Relaxed structures: Rh on InP(001)

The contact is strained to fit the semiconductor's face, in one or more orientations, and the learned potential PET-MAD chose the terminations. DFT then relaxed each cell, with the semiconductor's middle held.

A periodic cell with two interfaces (In33P38Rh59), relaxed in r2SCAN:
130
Lattice="8.349 0 0 0 8.349 0 0.5356 1.3188 36.3666" pbc="T T T"
P 0 2.087 0
P 4.175 2.087 0
P 0 6.262 0
P 4.175 6.262 0
In 2.087 2.087 1.476
In 6.262 2.087 1.476
In 2.087 6.262 1.476
In 6.262 6.262 1.476
P 2.087 4.175 2.952
P 6.262 4.175 2.952
P 2.087 8.349 2.952
P 6.262 8.349 2.952
In 4.175 4.175 4.428
In 8.349 4.175 4.428
In 4.175 8.349 4.428
In 8.349 8.349 4.428
P 4.178 2.092 5.888
P 8.347 2.092 5.87
P 4.175 6.263 5.919
P 8.369 6.259 5.898
In 2.076 2.09 7.34
In 6.275 2.119 7.355
In 6.285 6.247 7.38
In 2.086 6.263 7.419
P 6.286 8.368 8.802
P 2.149 4.14 8.854
P 6.407 4.18 8.88
P 2.035 8.388 8.855
In 4.188 8.622 10.244
In 4.281 3.828 10.268
In 8.319 8.672 10.402
In 0.186 4.004 10.51
P 2.28 6.259 11.979
Rh 4.345 2.012 12.232
Rh 6.43 4.194 12.223
Rh 8.432 6.281 12.228
Rh 0.192 2.077 12.49
Rh 6.51 8.406 12.512
Rh 3.856 7.638 12.707
P 2.337 2.666 12.829
Rh 3.701 4.781 12.758
P 5.733 6.25 12.875
P 0.376 8.241 13.434
P 6.207 2.274 13.49
P 0.454 5.059 14.096
Rh 2.037 1.035 14.508
Rh 1.97 6.66 14.501
Rh 4.752 0.866 14.813
Rh 2.044 3.714 14.802
Rh 7.335 6.631 14.753
Rh 4.74 3.602 14.901
Rh 7.408 3.623 14.903
Rh 4.735 6.4 14.927
Rh 7.489 0.977 14.96
Rh 3.258 7.872 16.625
Rh 3.323 2.226 16.676
Rh 0.574 2.277 16.728
Rh 0.555 5.144 16.704
Rh 3.317 5.112 16.689
Rh 0.577 7.884 16.733
Rh 6.067 7.863 16.746
Rh 6.039 2.267 16.818
Rh 6.065 5.082 16.757
Rh 1.961 3.675 18.503
Rh 7.495 3.666 18.519
Rh 1.963 6.518 18.526
Rh 7.479 6.502 18.522
Rh 1.95 0.906 18.567
Rh 4.667 0.876 18.621
Rh 7.494 0.889 18.58
Rh 4.658 3.69 18.564
Rh 4.672 6.482 18.574
Rh 0.572 5.085 20.247
Rh 6.081 5.1 20.342
Rh 0.553 2.27 20.375
Rh 3.305 2.294 20.416
Rh 6.078 2.272 20.385
Rh 3.325 5.109 20.4
Rh 0.561 7.882 20.398
Rh 3.329 7.877 20.438
Rh 6.062 7.875 20.403
Rh 7.514 3.711 22.144
Rh 7.523 6.381 22.124
Rh 1.861 3.711 22.222
Rh 7.429 0.984 22.326
Rh 1.858 6.353 22.261
Rh 1.941 0.991 22.374
Rh 4.712 3.723 22.354
Rh 4.736 6.514 22.424
Rh 4.708 0.987 22.824
P 3.111 7.698 23.483
P 6.396 7.616 23.583
P 3.19 2.698 23.699
P 6.246 2.708 23.69
Rh 0.462 7.791 24.023
In 0.423 5.059 24.342
In 0.531 2.166 24.52
In 4.781 4.988 24.785
Rh 2.822 0.92 25.173
Rh 6.561 0.963 25.172
Rh 2.585 6.38 25.347
Rh 6.857 6.528 25.656
Rh 2.633 3.544 25.871
Rh 6.804 3.567 25.888
In 4.667 7.793 26.408
In 0.667 7.815 26.639
P 2.674 1.797 27.342
P 6.734 1.789 27.327
P 2.585 5.257 27.405
P 6.799 5.19 27.522
In 0.518 1.409 28.892
In 4.674 5.422 28.945
In 4.709 1.432 28.969
In 0.537 5.448 28.998
P 0.537 7.617 30.412
P 4.706 7.597 30.38
P 0.539 3.388 30.489
P 4.703 3.428 30.517
In 2.623 3.406 31.939
In 6.797 3.406 31.939
In 2.623 7.581 31.939
In 6.797 7.581 31.939
P 2.623 1.319 33.415
P 6.797 1.319 33.415
P 2.623 5.493 33.415
P 6.797 5.493 33.415
In 0.536 1.319 34.891
In 4.71 1.319 34.891
In 0.536 5.493 34.891
In 4.71 5.493 34.891

A periodic cell with two interfaces (In33P38Rh68), relaxed in r2SCAN:
139
Lattice="8.349 0 0 0 8.349 0 -4.008 3.5598 38.1044" pbc="T T T"
P 0 2.087 0
P 4.175 2.087 0
P 0 6.262 0
P 4.175 6.262 0
In 2.087 2.087 1.476
In 6.262 2.087 1.476
In 2.087 6.262 1.476
In 6.262 6.262 1.476
P 2.087 4.175 2.952
P 6.262 4.175 2.952
P 2.087 8.349 2.952
P 6.262 8.349 2.952
In 0 4.175 4.428
In 4.175 4.175 4.428
In 0 8.349 4.428
In 4.175 8.349 4.428
P 4.222 6.259 5.845
P -0.018 2.096 5.912
P 4.204 2.101 5.923
P -0.017 6.267 5.915
In 2.151 6.284 7.28
In 2.08 2.122 7.365
In 6.224 6.281 7.414
In 6.283 2.116 7.465
P 2.278 4.253 8.798
P 2.029 8.342 8.773
P 6.02 8.359 8.898
P 6.46 4.228 8.97
In -0.124 7.963 10.125
In 0.313 4.854 10.319
In 4.33 4.356 10.426
In 3.895 8.667 10.5
P -0.078 1.743 11.556
Rh 6.353 3.024 11.861
Rh 2.555 5.688 12.125
Rh 3.427 2.559 12.252
Rh -0.087 6.585 12.478
Rh 0.708 3.572 12.618
P 6.053 7.038 12.948
Rh 4.126 8.17 13.045
Rh 5.04 5.128 13.098
P -1.089 4.641 13.244
Rh 6.959 9.03 13.177
Rh 1.307 9.282 13.169
P 5.125 2.009 13.462
P 1.946 7.182 13.696
P 2.655 4.206 13.801
Rh 0.885 5.248 14.895
Rh 4.346 3.484 15.15
Rh 3.433 6.04 15.192
Rh 0.154 7.788 15.211
Rh 1.795 2.676 15.281
Rh 6 6.885 15.253
Rh -0.661 1.916 15.38
Rh -1.544 4.365 15.385
Rh 2.694 8.582 15.407
Rh 5.18 9.37 15.451
Rh 0.165 3.576 17.2
Rh 2.645 4.399 17.192
Rh 5.141 5.212 17.21
Rh -0.655 6.07 17.184
Rh 1.818 6.875 17.196
Rh 3.502 1.912 17.254
Rh 6.012 2.707 17.262
Rh 4.329 7.684 17.251
Rh -1.499 8.527 17.254
Rh 0.98 9.389 17.255
Rh 1.835 2.734 19.14
Rh -1.497 4.398 19.148
Rh 1.012 5.226 19.15
Rh -0.671 1.891 19.172
Rh 4.328 3.565 19.181
Rh 3.493 6.048 19.164
Rh 5.99 6.874 19.166
Rh 0.168 7.701 19.165
Rh 2.666 8.556 19.159
Rh 5.163 9.388 19.177
Rh 5.989 2.729 21.091
Rh 0.156 3.553 21.087
Rh 2.671 4.375 21.114
Rh 5.165 5.221 21.11
Rh -0.675 6.04 21.072
Rh 1.854 6.894 21.085
Rh 4.34 7.718 21.128
Rh -1.518 8.559 21.062
Rh 1.005 9.417 21.062
Rh 3.507 10.22 21.1
Rh 0.166 7.727 22.918
Rh 1.824 2.677 23.023
Rh -1.503 4.416 23.029
Rh 0.997 5.242 22.992
Rh -0.672 10.204 22.986
Rh 4.339 3.542 23.099
Rh 3.464 6.02 23.077
Rh -2.302 6.848 23.061
Rh 2.641 8.601 23.062
Rh 5.226 9.418 23.061
P 4.344 7.729 24.389
P 0.16 3.54 24.537
P 0.17 7.714 25.139
Rh -1.954 2.768 25.176
Rh 2.293 4.309 25.154
P 4.354 3.558 25.417
Rh -0.517 5.579 25.378
Rh 2.299 7.023 25.383
Rh -1.953 8.416 25.382
Rh 0.867 9.85 25.358
Rh 5.071 5.702 25.459
Rh 3.629 9.765 25.456
In 4.342 7.727 27.197
In 1.692 5.436 27.508
Rh 0.18 7.728 27.452
In -1.372 9.993 27.526
In -1.768 5.52 27.703
In 2.107 9.934 27.693
P 2.249 7.686 29.114
P -1.912 7.761 29.125
P -1.864 3.495 29.246
P 2.196 3.606 29.242
In 4.34 3.557 30.647
In 0.173 7.73 30.704
In 4.338 7.731 30.74
In 0.167 3.556 30.775
P 4.348 5.619 32.178
P 0.165 5.66 32.204
P 0.17 9.801 32.204
P 4.334 9.844 32.178
In -1.921 5.647 33.677
In 2.254 5.647 33.677
In -1.921 9.822 33.677
In 2.254 9.822 33.677
P -1.921 3.56 35.153
P 2.254 3.56 35.153
P -1.921 7.734 35.153
P 2.254 7.734 35.153
In 0.166 3.56 36.628
In 4.341 3.56 36.628
In 0.166 7.734 36.628
In 4.341 7.734 36.628
